Relaxed surfaces of PtCo4Ga5 (P4/mmm)

Miller indices refer to the conventional cell with roughly a = 2.9 Å, c = 14.6 Å. A slab's termination, or an adsorbate's site, needn't be the most stable one. Unless it was free, the lattice is the bulk crystal's, which may come from another functional.

A (001) slab (16 Co, 20 Ga and 4 Pt atoms, net moment 0.3 μB), relaxed in r2SCAN:
40
Lattice="2.9178 0 0 0 5.8356 0 0 0 43.1262" pbc="T T F"
Pt 0 0 7.431
Ga 1.459 1.567 8.709
Ga 1.459 4.269 8.709
Co 0 2.918 10.128
Co 0 0 10.187
Ga 1.459 1.464 11.535
Ga 1.459 4.372 11.535
Co 0 0 12.944
Co 0 2.918 12.933
Ga 1.459 1.458 14.322
Ga 1.459 4.378 14.322
Co 0 0 15.718
Co 0 2.918 15.713
Ga 1.459 1.459 17.102
Ga 1.459 4.376 17.102
Co 0 0 18.521
Co 0 2.918 18.52
Ga 1.459 1.461 19.861
Ga 1.459 4.375 19.861
Pt 0 0 21.559
Pt 0 2.918 21.567
Ga 1.459 1.457 23.265
Ga 1.459 4.378 23.265
Co 0 0 24.607
Co 0 2.918 24.605
Ga 1.459 1.459 26.025
Ga 1.459 4.377 26.025
Co 0 0 27.413
Co 0 2.918 27.408
Ga 1.459 1.46 28.804
Ga 1.459 4.376 28.804
Co 0 0 30.193
Co 0 2.918 30.182
Ga 1.459 1.454 31.591
Ga 1.459 4.381 31.591
Co 0 2.918 32.939
Co 0 0 32.999
Ga 1.459 1.351 34.417
Ga 1.459 4.484 34.417
Pt 0 2.918 35.695

A (001) slab (8 Co, 10 Ga and 2 Pt atoms, net moment 0.1 μB), relaxed in r2SCAN with the first 13 atoms held:
20
Lattice="2.9178 0 0 0 2.9178 0 0 0 41.4272" pbc="T T F"
Ga 1.459 1.459 12.638
Co 0 0 14.026
Ga 1.459 1.459 15.408
Co 0 0 16.824
Ga 1.459 1.459 18.165
Pt 0 0 19.864
Ga 1.459 1.459 21.563
Co 0 0 22.905
Ga 1.459 1.459 24.321
Co 0 0 25.702
Ga 1.459 1.459 27.091
Co 0 0 28.48
Ga 1.459 1.459 29.861
Ga 1.459 1.459 7.122
Co 0 0 8.424
Ga 1.459 1.459 9.861
Co 0 0 11.247
Co 0 0 31.248
Ga 1.459 1.459 32.69
Pt 0 0 34.16
